Relaxed crystal structures

Mo2GaSi3 (P4mm), relaxed in r2SCAN:
{"group": "P4mm", "cell": {"a": 3.208, "c": 8.07}, "sites": [["Mo", "1a", 0, 0, 0], ["Si", "1b", 0.5, 0.5, 0.1606], ["Si", "1a", 0, 0, 0.3284], ["Mo", "1b", 0.5, 0.5, 0.4815], ["Ga", "1a", 0, 0, 0.6624], ["Si", "1b", 0.5, 0.5, 0.834]]}

Mo3GaSi5 (I4mm), relaxed in r2SCAN:
{"group": "I4mm", "cell": {"a": 3.204, "c": 23.978}, "sites": [["Mo", "2a", 0, 0, 0], ["Mo", "2a", 0, 0, 0.6629], ["Mo", "2a", 0, 0, 0.3253], ["Ga", "2a", 0, 0, 0.8863], ["Si", "2a", 0, 0, 0.5532], ["Si", "2a", 0, 0, 0.1089], ["Si", "2a", 0, 0, 0.218], ["Si", "2a", 0, 0, 0.7743], ["Si", "2a", 0, 0, 0.4438]]}

Mo3GaSi5 (Pnma), relaxed in r2SCAN:
{"group": "Pnma", "cell": {"a": 6.085, "b": 10, "c": 8.491}, "sites": [["Mo", "4c", 0.2589, 0.25, 0.179], ["Mo", "8d", 0.2555, 0.577, 0.174], ["Ga", "4c", 0.0678, 0.25, 0.8759], ["Si", "8d", 0.0692, 0.5831, 0.8807], ["Si", "4c", 0.139, 0.25, 0.4647], ["Si", "8d", 0.1342, 0.5842, 0.4605]]}
